Crystal record: Cs4In4PoTe3 (I4mm)

Cs4In4PoTe3 was modelled from CsNaPo (P4/nmm; itself a constructed crystal) by replacing 75% of the Po by Te in an ordered pattern, then replacing Na by In.

How was it computed?
We optimised the atoms and lattice with plane-wave r2SCAN in our DFT code, keeping the symmetry. For comparison we relaxed it with PBEsol (our DFT code) and the machine-learned potential PET-MAD-S 1.6.

Computing times, on virtual CPUs of a shared AMD EPYC server
Method | k-points | One run
r2SCAN (our DFT code) | 5×5×5 | 2.6 min on 2 CPUs
PBEsol (our DFT code) | 5×5×5 | 1.9 min on 2 CPUs
r2SCAN+rVV10 (our DFT code) | 5×5×5 | 76 s on 2 CPUs
TASK (VASP) | 5×5×5 | not given
HSE06 (VASP) | 3×3×3 | not given
PET-MAD-S 1.6 | n/a | under 1 s on 1 CPU
One run is the wall time to compute the 12-atom cell from scratch, at fixed geometry with those k-points, plus any analysis of its bands, orbitals and charges, which differs between methods.

An atom moved by 1.0 Å as the cell relaxed, so its bonds may not be those that it was built with. Spin-orbit coupling is left out of the properties listed below, though the crystal holds Te. Spin-orbit coupling splits the 6p bands of Po by 2 eV or more, so the gaps, masses and densities of states of a method without it are rough. The density of states is a broadened average over interpolated bands, and can be 20% or more from the value at the Fermi level itself.

Where are the atoms?
{"space_group": "I4mm (No. 107)", "abc_angstrom": [7.523, 7.523, 18.924], "angles": [90, 90, 90], "sites": [["In", "8c", 0.2137, 0.2137, 0.2476], ["Cs", "4b", 0, 0.5, 0.4168], ["Cs", "2a", 0, 0, 0.5993], ["Cs", "2a", 0, 0, 0.0685], ["Te", "4b", 0, 0.5, 0.1424], ["Te", "2a", 0, 0, 0.4065], ["Po", "2a", 0, 0, 0.8168]]}

What does the calculation predict?
Property | r2SCAN | PBEsol | PET-MAD-S 1.6
Band gap (eV) | 0.07 | 0.00 | n/a
Formation energy (eV/atom) | −0.682 | −0.532 | −0.688
Volume per atom (Å³) | 44.63 | 42.03 | 44.12
Density of states within 0.4 eV of E_F (states/eV per atom) | n/a | 0.27 | n/a

TASK in the program VASP disagrees on the band gap, giving 0.60 eV.

What is known of its stability?
At 0 K, r2SCAN finds it unstable, with imaginary vibration at the zone centre (down to 32i cm⁻¹).